Relaxed point defects in InScB2O6 (R-3)

Each is one defect in a periodic cell, named by the atoms that it adds and removes. Nearby atoms may have rearranged, and its site needn't be the most stable one. Unless it was free, the lattice is the bulk crystal's, which may come from another functional.

One interstitial H atom (B8HIn4O24Sc4, net moment 1 μB), relaxed in r2SCAN with the lattice free:
41
Lattice="4.8216 2.7873 -5.1794 0.0257 5.594 5.2137 4.8719 -2.7866 5.2265" pbc="T T T"
In 4.82 2.795 -5.165
H 4.735 1.468 -2.544
O 4.163 1.816 -1.774
B 4.882 2.962 -1.358
O 6.223 2.799 -1.244
O 4.185 4.11 -1.211
In 4.809 0.012 0.07
O 7.909 0.196 1.291
O 0.98 1.456 1.349
O 3.128 2.55 1.289
O 5.481 4.345 1.305
B 4.815 5.536 1.322
O 3.44 5.621 1.345
B 2.366 1.399 1.377
B 7.287 1.427 1.381
O 8.023 2.601 1.356
O 5.533 6.737 1.435
O 2.973 0.18 1.492
O 5.93 1.468 1.509
Sc 4.849 2.795 2.647
Sc 2.517 -1.419 2.661
Sc 9.676 2.85 2.664
O 3.774 4.106 3.831
O 6.651 5.406 3.843
O 4.168 -1.166 3.932
O 1.658 3.03 3.936
B 2.416 4.187 3.895
B 7.294 4.203 3.933
O 1.782 5.427 3.925
B 4.878 0.019 3.966
O 6.263 -0.035 3.961
O 4.222 1.226 3.969
O 6.571 3.026 3.963
O 8.683 4.177 3.968
In 2.445 1.417 5.227
In 7.27 1.414 5.265
O 3.474 2.825 6.525
B 4.847 2.775 6.534
O 5.522 1.578 6.552
O 5.561 3.947 6.575
Sc 7.149 4.217 7.784
